Relaxed surfaces of Cr9CoB6 (I4/m)

Miller indices refer to the conventional cell with roughly a = 5.4 Å, c = 10.0 Å. A slab's termination, or an adsorbate's site, needn't be the most stable one. Unless it was free, the lattice is the bulk crystal's, which may come from another functional.

A (001) slab (12 B, 2 Co and 18 Cr atoms), relaxed in RPBE with the first 16 atoms held:
32
Lattice="5.4009 0 0 0 5.4009 0 0 0 23.4331" pbc="T T F"
B 2.7 2.7 6.27
B 0 0 6.403
Cr 3.632 0.968 6.984
Cr 0.968 1.769 6.984
Cr 4.433 3.632 6.984
Cr 1.769 4.433 6.984
Co 0 0 8.469
B 2.036 0.62 8.469
B 4.781 2.036 8.469
Cr 2.7 2.7 8.469
B 0.62 3.365 8.469
B 3.365 4.781 8.469
Cr 3.618 0.932 9.97
Cr 0.932 1.783 9.97
Cr 4.468 3.618 9.97
Cr 1.783 4.468 9.97
B 0 0 11.04
B 2.7 2.7 11.017
Cr 1.751 0.905 12.033
Cr 4.496 1.751 12.033
Cr 0.905 3.65 12.033
Cr 3.65 4.496 12.033
B 3.311 0.658 13.54
B 0.658 2.09 13.54
Co 2.7 2.7 13.474
B 4.743 3.311 13.54
B 2.09 4.743 13.54
Cr 0 0 13.672
Cr 1.761 0.957 14.932
Cr 4.444 1.761 14.932
Cr 0.957 3.64 14.932
Cr 3.64 4.444 14.932

A (001) slab (12 B, 2 Co and 18 Cr atoms), relaxed in RPBE with the first 16 atoms held:
32
Lattice="5.4009 0 0 0 5.4009 0 0 0 23.4331" pbc="T T F"
Cr 1.745 0.936 5.994
Cr 4.465 1.745 5.994
Cr 0.936 3.656 5.994
Cr 3.656 4.465 5.994
Cr 0 0 7.291
B 3.31 0.661 7.386
B 0.661 2.091 7.386
Co 2.7 2.7 7.396
B 4.74 3.31 7.386
B 2.091 4.74 7.386
Cr 1.768 0.917 8.893
Cr 4.483 1.768 8.893
Cr 0.917 3.633 8.893
Cr 3.633 4.483 8.893
B 0 0 9.885
B 2.7 2.7 9.97
Cr 3.615 0.923 10.965
Cr 0.923 1.786 10.965
Cr 4.478 3.615 10.965
Cr 1.786 4.478 10.965
Co 0 0 12.436
Cr 2.7 2.7 12.38
B 2.047 0.611 12.492
B 4.79 2.047 12.492
B 0.611 3.354 12.492
B 3.354 4.79 12.492
Cr 3.643 0.978 13.942
Cr 0.978 1.758 13.942
Cr 4.423 3.643 13.942
Cr 1.758 4.423 13.942
B 0 0 14.522
B 2.7 2.7 14.624

A (001) slab with F added as an adsorbate (24 B, 4 Co, 36 Cr and 1 F atoms), relaxed in RPBE with the first 32 atoms held:
65
Lattice="5.4009 5.4009 0 -5.4009 5.4009 0 0 0 23.4331" pbc="T T F"
B -2.7 2.7 6.27
B 2.7 2.7 6.27
B 0 0 6.403
B 0 5.401 6.403
Cr 0.968 1.769 6.984
Cr -0.968 3.632 6.984
Cr -3.632 4.433 6.984
Cr 1.769 4.433 6.984
Cr -1.769 6.369 6.984
Cr 3.632 6.369 6.984
Cr 0.968 7.17 6.984
Cr -0.968 9.032 6.984
Co 0 0 8.469
B -0.62 2.036 8.469
Cr -2.7 2.7 8.469
Cr 2.7 2.7 8.469
B 0.62 3.365 8.469
B -2.036 4.781 8.469
B 3.365 4.781 8.469
Co 0 5.401 8.469
B -3.365 6.02 8.469
B 2.036 6.02 8.469
B -0.62 7.437 8.469
B 0.62 8.765 8.469
Cr 0.932 1.783 9.97
Cr -0.932 3.618 9.97
Cr -3.618 4.468 9.97
Cr 1.783 4.468 9.97
Cr -1.783 6.333 9.97
Cr 3.618 6.333 9.97
Cr 0.932 7.184 9.97
Cr -0.932 9.019 9.97
B 0 0 11.038
B -2.701 2.701 11.019
B 2.699 2.699 11.001
B 0.002 5.397 11.042
Cr -0.895 1.753 12.033
Cr 0.917 3.64 12.037
Cr -1.751 4.497 12.03
Cr 3.647 4.484 12.033
Cr -3.654 6.315 12.044
Cr 1.753 6.301 12.029
Cr -0.911 7.156 12.02
Cr 0.895 9.053 12.04
Co -2.696 2.709 13.438
B -0.661 3.322 13.544
B 2.105 4.752 13.535
B -2.094 6.052 13.516
B 3.323 6.072 13.522
B 0.649 7.476 13.526
Co -2.691 8.097 13.522
B 0.656 2.095 13.569
B -3.318 4.737 13.559
B -0.67 8.688 13.556
Cr 0.01 5.396 13.654
Cr -0.006 10.792 13.673
Cr -0.976 1.802 14.933
Cr 0.95 3.701 14.921
Cr 3.668 4.486 14.928
Cr 1.794 6.379 14.916
Cr 0.936 8.977 14.917
Cr -1.79 4.451 14.971
Cr -3.636 6.353 14.956
Cr -0.955 7.089 14.984
F -2.07 6.028 16.391

A (001) slab with F added as an adsorbate (24 B, 4 Co, 36 Cr and 1 F atoms), relaxed in RPBE with the first 32 atoms held:
65
Lattice="5.4009 5.4009 0 -5.4009 5.4009 0 0 0 23.4331" pbc="T T F"
B -2.7 2.7 6.27
B 2.7 2.7 6.27
B 0 0 6.403
B 0 5.401 6.403
Cr 0.968 1.769 6.984
Cr -0.968 3.632 6.984
Cr -3.632 4.433 6.984
Cr 1.769 4.433 6.984
Cr -1.769 6.369 6.984
Cr 3.632 6.369 6.984
Cr 0.968 7.17 6.984
Cr -0.968 9.032 6.984
Co 0 0 8.469
B -0.62 2.036 8.469
Cr -2.7 2.7 8.469
Cr 2.7 2.7 8.469
B 0.62 3.365 8.469
B -2.036 4.781 8.469
B 3.365 4.781 8.469
Co 0 5.401 8.469
B -3.365 6.02 8.469
B 2.036 6.02 8.469
B -0.62 7.437 8.469
B 0.62 8.765 8.469
Cr 0.932 1.783 9.97
Cr -0.932 3.618 9.97
Cr -3.618 4.468 9.97
Cr 1.783 4.468 9.97
Cr -1.783 6.333 9.97
Cr 3.618 6.333 9.97
Cr 0.932 7.184 9.97
Cr -0.932 9.019 9.97
B -0.001 0.002 11.038
B -2.702 2.702 11.013
B 0.001 5.399 11.038
B -2.699 8.1 11.013
Cr -0.908 1.756 12.035
Cr 0.908 3.645 12.035
Cr -1.746 4.496 12.032
Cr 3.653 4.492 12.032
Cr -3.655 6.306 12.032
Cr 1.747 6.309 12.032
Cr -0.904 7.148 12.036
Cr 0.904 9.055 12.036
B 0.661 2.088 13.538
Co -2.712 2.719 13.479
B -0.661 3.313 13.538
B -3.312 4.745 13.541
B 2.089 4.742 13.525
B -2.089 6.057 13.541
B 3.312 6.06 13.525
B 0.658 7.492 13.547
Co -2.688 8.083 13.479
B -0.658 8.711 13.547
Cr 0.001 0.001 13.681
Cr -0.001 5.4 13.681
Cr -0.951 1.758 14.923
Cr 0.951 3.643 14.923
Cr -1.763 4.447 14.929
Cr 3.613 4.459 14.91
Cr 1.788 6.343 14.91
Cr -3.638 6.355 14.929
Cr -0.945 7.188 14.997
Cr 0.945 9.015 14.997
F 0 8.101 16.522
